Relaxed structures: R-3m KPrO2(10-14) on P-43m Cu3VS4(100)

2 cells of KPrO2(10-14) on 2 of Cu3VS4(100), with [20-2-1] along [011]; the film is strained by +3.6% and +0.7% in the plane and −1.3% along its normal. The learned potential PET-MAD placed the film on the substrate, for up to three pairs of terminations. DFT then relaxed up to 6 Å on each side of the interface, with the rest of the substrate held and the rest of the film rigid, and the same atoms of each slab alone.

The interface (30 Cu, 14 K, 28 O, 14 Pr, 40 S and 10 V atoms), relaxed in r2SCAN+rVV10:
136
Lattice="5.3421 5.3421 0 -5.3421 5.3421 0 0 0 57.6" pbc="T T F"
Cu 2.665 2.666 6.909
S -1.421 3.92 8.044
S 1.411 6.751 8.046
S 1.368 1.368 8.072
S -1.375 9.304 8.072
Cu -0.009 2.705 9.337
Cu -2.638 5.33 9.337
Cu 2.629 5.346 9.339
Cu 0.004 7.966 9.339
V 2.668 8.008 9.285
V -2.674 8.008 9.389
S 1.396 3.938 10.633
S -1.406 6.737 10.635
S 3.941 6.736 10.593
S 1.395 9.279 10.594
Cu -2.669 2.671 11.997
Cu 2.669 2.674 12.034
S 1.397 1.397 13.414
S -1.397 3.945 13.414
S 3.945 3.945 13.414
S 1.397 6.739 13.414
V -2.671 2.671 14.688
Cu 0 2.671 14.688
V 2.671 2.671 14.688
Cu -2.671 5.342 14.688
Cu 2.671 5.342 14.688
Cu 0 8.013 14.688
S -1.397 1.397 15.962
S -3.945 3.945 15.962
S 1.397 3.945 15.962
S -1.397 6.739 15.962
Cu -2.671 2.671 17.359
Cu 2.671 2.671 17.359
S 1.397 1.397 18.756
S -1.397 3.945 18.756
S 3.945 3.945 18.756
S 1.397 6.739 18.756
V -2.671 2.671 20.03
Cu 0 2.671 20.03
V 2.671 2.671 20.03
Cu -2.671 5.342 20.03
Cu 2.671 5.342 20.03
Cu 0 8.013 20.03
S -1.397 1.397 21.304
S -3.945 3.945 21.304
S 1.397 3.945 21.304
S -1.397 6.739 21.304
Cu -2.671 2.671 22.701
Cu 2.671 2.671 22.701
S 1.397 1.397 24.098
S -1.397 3.945 24.098
S 3.945 3.945 24.098
S 1.397 6.739 24.098
V -2.671 2.671 25.372
Cu 0 2.671 25.372
V 2.671 2.671 25.372
Cu -2.671 5.342 25.372
Cu 2.671 5.342 25.372
Cu 0 8.013 25.372
S -1.397 1.397 26.647
S -3.945 3.945 26.647
S 1.397 3.945 26.647
S -1.397 6.739 26.647
Cu -2.646 2.696 28.021
Cu 2.667 2.668 28.061
S -1.372 3.972 29.422
S 1.407 6.752 29.389
S 1.412 1.414 29.493
S 3.94 3.942 29.454
V -2.66 2.685 30.659
Cu 0.022 2.731 30.734
Cu 2.629 5.339 30.684
Cu -2.614 5.367 30.733
Cu -0.006 7.973 30.683
V 2.685 2.688 30.78
S 3.935 6.734 31.949
S 1.388 9.28 31.948
S 1.426 3.961 32.033
S -1.384 6.771 32.032
Cu 2.5 7.847 33.199
K -0.058 2.459 34.853
K -2.892 5.292 34.851
O 4.865 4.872 35.031
Pr 2.525 5.106 35.038
O 2.275 7.623 34.988
Pr -0.243 7.873 35.038
O 2.704 2.711 35.241
O 0.062 5.41 35.22
O 2.349 5.023 37.346
O -0.326 7.698 37.345
Pr -0.131 5.218 37.542
Pr 2.546 2.553 37.599
K 5.238 5.247 37.601
K 2.571 7.924 37.577
O 0.12 2.787 37.753
O -2.562 5.469 37.753
O -0.238 5.099 39.997
O -2.909 7.77 39.997
Pr -0.027 2.655 40.177
Pr -2.698 5.326 40.177
K 2.64 5.328 40.177
K -0.031 7.999 40.177
O 0.181 0.209 40.355
O -2.49 2.88 40.355
O -0.166 2.5 42.577
O -2.837 5.171 42.577
Pr 0.046 0.056 42.757
Pr -2.625 2.727 42.757
K 2.712 2.729 42.757
K 0.041 5.401 42.757
O 2.925 5.624 42.935
O 0.253 8.295 42.935
O 2.578 7.915 45.157
O -0.093 10.586 45.157
K 0.114 2.802 45.336
K -2.557 5.473 45.336
Pr 2.789 5.47 45.337
Pr 0.118 8.142 45.337
O 2.997 3.025 45.515
O 0.326 5.696 45.515
O 2.621 5.31 47.764
O -0.05 7.981 47.764
K 0.15 0.173 47.922
K -2.521 2.844 47.922
Pr 2.853 2.872 47.981
Pr 0.182 5.543 47.981
O 0.372 3.059 48.173
O -2.299 5.73 48.173
O 2.675 2.687 50.318
O 0.004 5.359 50.318
Pr 0.159 2.849 50.489
Pr -2.512 5.521 50.489
O 0.486 0.498 50.557
O -2.185 3.169 50.557
K 2.901 5.594 50.641
K 0.23 8.265 50.641

The strained slab of R-3m KPrO2(10-14) alone (14 K, 28 O and 14 Pr atoms), relaxed in r2SCAN+rVV10:
56
Lattice="5.3421 5.3421 0 -5.3421 5.3421 0 0 0 28.8" pbc="T T F"
K -0.184 2.498 6.545
K -2.859 5.173 6.545
O 4.904 4.913 6.655
O 2.233 7.584 6.655
Pr 2.546 5.228 6.762
Pr -0.124 7.899 6.762
O 2.715 2.723 6.856
O 0.044 5.394 6.856
O 2.356 5.036 9.038
O -0.315 7.707 9.038
Pr 2.537 2.546 9.204
Pr -0.135 5.216 9.203
K 5.247 5.261 9.263
K 2.576 7.932 9.263
O 0.114 2.793 9.401
O -2.558 5.465 9.401
O -0.243 5.096 11.644
O -2.914 7.768 11.644
Pr -0.032 2.652 11.825
Pr -2.703 5.323 11.825
K 2.635 5.325 11.824
K -0.036 7.996 11.824
O 0.176 0.206 12.002
O -2.495 2.877 12.002
O -0.171 2.498 14.224
O -2.842 5.169 14.224
Pr 0.04 0.053 14.404
Pr -2.631 2.724 14.404
K 2.707 2.727 14.404
K 0.036 5.398 14.404
O 2.919 5.621 14.582
O 0.248 8.292 14.582
O 2.573 7.912 16.804
O -0.098 10.583 16.804
K 0.109 2.799 16.984
K -2.563 5.47 16.984
Pr 2.784 5.468 16.984
Pr 0.113 8.139 16.984
O 2.992 3.022 17.162
O 0.321 5.693 17.162
O 2.616 5.307 19.411
O -0.055 7.978 19.411
K 0.144 0.17 19.569
K -2.527 2.841 19.569
Pr 2.848 2.869 19.629
Pr 0.177 5.54 19.629
O 0.367 3.056 19.82
O -2.304 5.727 19.82
O 2.67 2.685 21.965
O -0.001 5.356 21.965
Pr 0.154 2.847 22.136
Pr -2.517 5.518 22.136
O 0.481 0.495 22.204
O -2.19 3.166 22.204
K 2.896 5.591 22.288
K 0.225 8.262 22.288
